Relaxed point defects in RbGeBr3 (Pna21)

Each is one defect in a periodic cell, named by the atoms that it adds and removes. Nearby atoms may have rearranged, and its site needn't be the most stable one. Unless it was free, the lattice is the bulk crystal's, which may come from another functional.

Se in place of one Br atom (Br35Ge12Rb12Se, charge -1), loosely relaxed in r2SCAN+rVV10:
60
Lattice="-8.1862 7.4076 0 0 0 11.1704 8.1862 14.8152 0" pbc="T T T"
Ge -0.199 10.77 0.145
Ge 0.184 3.542 0.194
Ge -3.907 14.939 0.233
Ge 0.259 18.361 0.233
Ge -3.561 7.729 0.252
Ge 4.281 14.777 0.252
Br -1.752 13.585 0.433
Br 2.359 19.796 0.413
Br 2.413 5.025 0.456
Br -1.565 6.119 0.471
Br 2.687 12.611 0.473
Br 6.509 13.5 0.494
Br 0.021 3.128 2.718
Rb -3.358 4.014 2.716
Br 4.122 7.994 2.737
Br -0.045 10.531 2.714
Rb 0.751 14.405 2.734
Br 4.104 15.374 2.73
Br 0.073 17.866 2.726
Rb -7.378 7.144 2.775
Rb 0.745 7.14 2.813
Br -3.944 7.938 2.812
Rb -3.419 11.376 2.785
Rb 4.861 11.391 2.823
Br -5.565 5.088 5.225
Br -1.473 5.977 5.232
Br -1.504 13.423 5.2
Br 6.742 13.414 5.216
Br 2.591 5.131 5.251
Br 2.606 12.518 5.252
Ge -0.262 3.819 5.8
Ge -4.356 7.254 5.831
Ge 3.806 7.291 5.825
Ge -0.302 11.26 5.783
Ge 3.817 14.686 5.799
Ge -0.263 18.657 5.814
Br -2.413 2.44 6.019
Br -6.505 8.645 6.038
Br -2.435 9.862 6.028
Br 1.667 8.678 6.056
Br 1.675 16.055 6.05
Br -2.437 17.298 6.071
Br -0.014 4.283 8.29
Br -4.176 6.816 8.329
Br -0.068 11.74 8.269
Br -4.163 14.226 8.31
Br 4.065 14.252 8.297
Br -0.016 19.112 8.3
Rb -0.768 7.678 8.384
Rb -0.775 15.131 8.409
Rb 7.44 15.125 8.436
Rb -4.801 10.794 8.474
Rb 3.287 10.861 8.501
Rb 3.42 18.198 8.465
Br -2.45 2.36 10.831
Br -6.69 8.83 10.83
Br 1.403 8.815 10.804
Se -2.428 9.804 10.833
Br 1.501 16.208 10.791
Br -2.626 17.096 10.812

Se in place of one Br atom (Br35Ge12Rb12Se, charge +1), loosely relaxed in r2SCAN+rVV10:
60
Lattice="-8.1862 7.4076 0 0 0 11.1704 8.1862 14.8152 0" pbc="T T T"
Ge 0.299 3.545 0.228
Br 1.493 12.134 0.188
Ge 0.388 18.519 0.208
Ge -3.471 7.929 0.273
Ge 4.382 14.914 0.251
Ge -3.8 15.037 0.296
Br 2.503 19.935 0.333
Br 2.486 4.89 0.42
Br -1.662 6.229 0.364
Ge 0.026 10.3 0.451
Br 6.564 13.618 0.454
Br -1.67 13.794 0.618
Br 0.047 3.152 2.73
Br -3.82 8.084 2.727
Br 4.179 15.348 2.735
Br 0.21 18.194 2.729
Rb -3.43 3.986 2.792
Rb -7.356 7.143 2.827
Br 3.983 8.108 2.752
Br 0.037 10.117 2.788
Rb 4.937 11.49 2.845
Rb 0.767 6.729 2.918
Rb -3.373 11.539 2.912
Rb 0.723 14.809 2.911
Br 2.546 12.529 5.141
Br -1.472 13.439 5.209
Br -5.577 5.176 5.288
Br -1.59 5.942 5.254
Br 6.726 13.418 5.266
Br 2.595 5.091 5.357
Ge -0.342 3.784 5.838
Ge 3.82 7.278 5.843
Ge -0.298 11.266 5.773
Ge 3.813 14.656 5.829
Ge -0.223 18.677 5.81
Ge -4.388 7.348 5.859
Br -2.331 17.193 5.89
Br -2.454 2.374 6.006
Br 1.66 8.641 6.012
Br -6.549 8.71 6.022
Br -2.46 9.909 6.077
Br 1.716 16.105 6.06
Rb -0.803 7.625 8.209
Rb 3.439 10.781 8.201
Br 0.033 11.736 8.164
Br -0.167 4.215 8.334
Br -4.225 6.968 8.344
Br 3.984 14.177 8.318
Br -4.139 14.309 8.347
Br -0.119 19.035 8.325
Rb -4.893 10.845 8.39
Rb 7.441 15.073 8.395
Rb -0.705 15.174 8.434
Rb 3.374 18.304 8.378
Br 1.368 8.557 10.811
Br -6.717 8.823 10.839
Se -2.151 10.103 10.808
Br 5.52 17.054 10.832
Br 1.543 16.297 10.875
Br -2.7 17.25 10.897

Se in place of one Br atom (Br35Ge12Rb12Se, atomic moments summing to 0.7 μB), loosely relaxed in r2SCAN+rVV10:
60
Lattice="-8.1862 7.4076 0 0 0 11.1704 8.1862 14.8152 0" pbc="T T T"
Ge 0.252 3.555 0.24
Ge 4.298 14.884 0.231
Ge 0.312 18.462 0.211
Ge -3.479 7.892 0.28
Ge 0.075 10.784 0.265
Ge -3.802 14.943 0.26
Br 2.397 4.945 0.445
Br -1.711 6.136 0.382
Br 2.248 12.403 0.385
Br 6.474 13.529 0.426
Br 2.409 19.898 0.369
Br -1.648 13.61 0.485
Br 0.022 3.151 2.741
Br -3.929 7.963 2.738
Br 4.126 8.001 2.745
Br 0.041 10.44 2.729
Br 4.144 15.351 2.726
Br 0.102 18.04 2.718
Rb -3.422 3.982 2.768
Rb 0.74 7.025 2.841
Rb -7.443 7.13 2.791
Rb -3.355 11.439 2.832
Rb 4.791 11.443 2.769
Rb 0.747 14.588 2.807
Br -5.585 5.146 5.246
Br 2.575 12.517 5.242
Br -1.47 13.417 5.23
Br 6.707 13.41 5.234
Br 2.601 5.119 5.278
Br -1.531 5.987 5.254
Ge -0.298 3.834 5.828
Ge 3.822 7.286 5.84
Ge -0.279 11.264 5.844
Ge 3.809 14.665 5.821
Ge -0.274 18.659 5.8
Ge -4.388 7.309 5.856
Br -2.424 2.423 6.009
Br -6.534 8.69 6.023
Br -2.435 9.875 6.048
Br 1.694 16.087 6.032
Br -2.416 17.268 6.003
Br 1.677 8.66 6.062
Br -0.101 4.263 8.325
Br -4.219 6.89 8.333
Rb -0.776 7.694 8.342
Br -0.045 11.744 8.304
Br 4.018 14.225 8.312
Br -4.119 14.251 8.33
Br -0.076 19.08 8.305
Rb -4.835 10.819 8.43
Rb 3.339 10.814 8.43
Rb 7.43 15.097 8.403
Rb -0.71 15.157 8.416
Rb 3.37 18.26 8.38
Br 1.418 8.768 10.831
Br 1.537 16.288 10.83
Br 5.535 17.054 10.825
Br -6.737 8.829 10.853
Se -2.334 9.856 10.85
Br -2.616 17.107 10.856
